Relaxed surfaces of Nb3Te (Pm-3n)

Miller indices refer to the conventional cell with roughly a = 5.3 Å. A slab's termination, or an adsorbate's site, needn't be the most stable one. Unless it was free, the lattice is the bulk crystal's, which may come from another functional.

A (110) slab with H added as an adsorbate (1 H, 12 Nb and 4 Te atoms), relaxed in RPBE with the first 9 atoms held:
17
Lattice="5.3125 0 0 0 7.513 0 0 0 22.293" pbc="T T F"
Te 2.656 7.481 6.142
Nb 2.656 4.625 7.206
Nb 0 6.803 7.152
Nb 1.341 1.848 8.15
Nb 3.972 1.848 8.15
Nb 0 4.723 8.808
Nb 2.656 6.511 8.958
Te 2.656 3.726 9.884
Te 0 7.483 9.909
Nb 0 2.787 10.815
Nb 2.656 0.969 10.971
Nb 1.327 5.581 11.669
Nb 3.985 5.581 11.669
Nb 0 0.941 12.615
Nb 2.656 3.028 12.65
H 0 6.506 12.916
Te 0 3.641 13.696

A (110) slab with H added as an adsorbate (1 H, 12 Nb and 4 Te atoms), relaxed in RPBE with the first 9 atoms held:
17
Lattice="5.3125 0 0 0 7.513 0 0 0 22.293" pbc="T T F"
Te 2.656 7.481 6.142
Nb 2.656 4.625 7.206
Nb 0 6.803 7.152
Nb 1.341 1.848 8.15
Nb 3.972 1.848 8.15
Nb 0 4.723 8.808
Nb 2.656 6.511 8.958
Te 2.656 3.726 9.884
Te 0 7.483 9.909
Nb 5.309 2.756 10.828
Nb 2.676 0.94 10.986
Nb 1.301 5.616 11.638
Nb 3.995 5.594 11.645
Nb 5.305 0.869 12.612
Nb 2.708 3 12.665
H 3.317 1.087 12.929
Te 0.072 3.732 13.643

A (110) slab with H added as an adsorbate (1 H, 12 Nb and 4 Te atoms), relaxed in RPBE with the first 9 atoms held:
17
Lattice="5.3125 0 0 0 7.513 0 0 0 22.293" pbc="T T F"
Te 2.656 7.481 6.142
Nb 2.656 4.625 7.206
Nb 0 6.803 7.152
Nb 1.341 1.848 8.15
Nb 3.972 1.848 8.15
Nb 0 4.723 8.808
Nb 2.656 6.511 8.958
Te 2.656 3.726 9.884
Te 0 7.483 9.909
Nb 2.638 0.95 10.902
Nb 0 2.746 10.857
Nb 1.301 5.586 11.645
Nb 3.996 5.639 11.621
Nb 0.375 0.877 12.665
Nb 2.54 2.906 12.665
Te 5.161 3.859 13.603
H 1.788 1.543 13.871

A (110) slab with H added as an adsorbate (1 H, 12 Nb and 4 Te atoms), relaxed in RPBE with the first 9 atoms held:
17
Lattice="5.3125 0 0 0 7.513 0 0 0 22.293" pbc="T T F"
Te 2.656 7.481 6.142
Nb 2.656 4.625 7.206
Nb 0 6.803 7.152
Nb 1.341 1.848 8.15
Nb 3.972 1.848 8.15
Nb 0 4.723 8.808
Nb 2.656 6.511 8.958
Te 2.656 3.726 9.884
Te 0 7.483 9.909
Nb 0 2.735 10.847
Nb 2.656 0.943 10.94
Nb 1.304 5.616 11.635
Nb 4.008 5.616 11.635
Nb 0 0.869 12.631
Nb 2.656 2.918 12.666
Te 0 3.809 13.593
H 2.656 1.802 14.135

A (110) slab with N added as an adsorbate (1 N, 12 Nb and 4 Te atoms), relaxed in RPBE with the first 9 atoms held:
17
Lattice="5.3125 0 0 0 7.513 0 0 0 22.293" pbc="T T F"
Te 2.656 7.481 6.142
Nb 2.656 4.625 7.206
Nb 0 6.803 7.152
Nb 1.341 1.848 8.15
Nb 3.972 1.848 8.15
Nb 0 4.723 8.808
Nb 2.656 6.511 8.958
Te 2.656 3.726 9.884
Te 0 7.483 9.909
Nb 0 2.825 10.794
Nb 2.656 0.937 10.989
Nb 1.327 5.546 11.754
Nb 3.985 5.546 11.754
Nb 0 0.733 12.617
Nb 2.656 3.015 12.653
N 0 6.405 13.113
Te 0 3.32 13.809

A (110) slab with N added as an adsorbate (1 N, 12 Nb and 4 Te atoms), relaxed in RPBE with the first 9 atoms held:
17
Lattice="5.3125 0 0 0 7.513 0 0 0 22.293" pbc="T T F"
Te 2.656 7.481 6.142
Nb 2.656 4.625 7.206
Nb 0 6.803 7.152
Nb 1.341 1.848 8.15
Nb 3.972 1.848 8.15
Nb 0 4.723 8.808
Nb 2.656 6.511 8.958
Te 2.656 3.726 9.884
Te 0 7.483 9.909
Nb 5.312 2.768 10.895
Nb 2.601 0.978 10.955
Nb 4.079 5.574 11.651
Nb 1.491 5.784 11.768
Nb 2.745 3.179 12.648
N 2.978 7.135 12.6
Nb 4.545 0.901 12.813
Te 0.101 3.796 13.673

A (211) slab (24 Nb and 8 Te atoms), relaxed in RPBE:
32
Lattice="7.513 0 0 0 9.2015 0 0 0 22.3708" pbc="T T F"
Te 3.84 1.437 7.742
Nb 1.016 2.405 7.718
Te 3.673 6.037 7.742
Nb 6.497 7.005 7.718
Nb 5.836 3.675 8.017
Nb 1.677 8.276 8.017
Nb 6.713 0.847 8.558
Nb 0.8 5.448 8.558
Nb 2.762 3.821 9.476
Nb 4.751 8.421 9.476
Nb 1.867 0.819 10.01
Nb 5.646 5.42 10.01
Te 7.509 3.126 10.271
Te 0.004 7.727 10.271
Nb 4.687 2.281 10.6
Nb 2.826 6.882 10.6
Nb 6.583 0.786 11.771
Nb 0.93 5.386 11.771
Te 3.753 4.542 12.1
Te 3.76 9.143 12.1
Nb 1.889 2.248 12.36
Nb 5.624 6.848 12.36
Nb 6.518 3.847 12.895
Nb 0.995 8.448 12.895
Nb 4.556 2.22 13.813
Nb 2.957 6.82 13.813
Nb 2.08 3.992 14.354
Nb 5.433 8.593 14.354
Te 7.43 1.63 14.629
Te 0.083 6.231 14.629
Nb 2.74 0.662 14.653
Nb 4.773 5.263 14.653

A (211) slab with H added as an adsorbate (1 H, 24 Nb and 8 Te atoms), relaxed in RPBE with the first 16 atoms held:
33
Lattice="7.513 0 0 0 9.2015 0 0 0 22.3708" pbc="T T F"
Te 3.84 1.437 6.492
Nb 1.016 2.405 6.468
Te 3.673 6.037 6.492
Nb 6.497 7.005 6.468
Nb 5.836 3.675 6.767
Nb 1.677 8.276 6.767
Nb 6.713 0.847 7.308
Nb 0.8 5.448 7.308
Nb 2.762 3.821 8.226
Nb 4.751 8.421 8.226
Nb 1.867 0.819 8.76
Nb 5.646 5.42 8.76
Te 7.509 3.126 9.021
Te 0.004 7.727 9.021
Nb 4.687 2.281 9.35
Nb 2.826 6.882 9.35
Nb 6.589 0.787 10.517
Nb 0.922 5.384 10.51
Te 3.768 9.15 10.849
Te 3.755 4.548 10.851
Nb 1.891 2.264 11.105
Nb 5.631 6.854 11.099
Nb 6.515 3.845 11.639
Nb 0.999 8.45 11.643
Nb 4.543 2.208 12.591
Nb 2.971 6.832 12.559
Nb 2.101 3.974 13.115
Nb 5.436 8.568 13.108
Nb 2.748 0.624 13.408
Te 7.428 1.628 13.37
Nb 4.785 5.295 13.422
Te 0.099 6.199 13.361
H 3.856 3.56 14.03

A (211) slab with N added as an adsorbate (1 N, 24 Nb and 8 Te atoms), relaxed in RPBE with the first 16 atoms held:
33
Lattice="7.513 0 0 0 9.2015 0 0 0 22.3708" pbc="T T F"
Te 3.84 1.437 6.492
Nb 1.016 2.405 6.468
Te 3.673 6.037 6.492
Nb 6.497 7.005 6.468
Nb 5.836 3.675 6.767
Nb 1.677 8.276 6.767
Nb 6.713 0.847 7.308
Nb 0.8 5.448 7.308
Nb 2.762 3.821 8.226
Nb 4.751 8.421 8.226
Nb 1.867 0.819 8.76
Nb 5.646 5.42 8.76
Te 7.509 3.126 9.021
Te 0.004 7.727 9.021
Nb 4.687 2.281 9.35
Nb 2.826 6.882 9.35
Nb 6.604 0.787 10.512
Nb 0.938 5.389 10.52
Te 3.756 4.557 10.849
Te 3.763 9.156 10.846
Nb 1.884 2.275 11.08
Nb 5.63 6.871 11.138
Nb 6.518 3.827 11.618
Nb 1.033 8.453 11.623
Nb 4.565 2.191 12.521
Nb 3.018 6.8 12.685
Nb 2.147 3.93 13.117
Nb 5.451 8.672 13.209
Te 7.44 1.645 13.35
Te 0.113 6.178 13.348
Nb 4.822 5.107 13.436
Nb 2.658 0.554 13.511
N 3.728 8.169 14.087
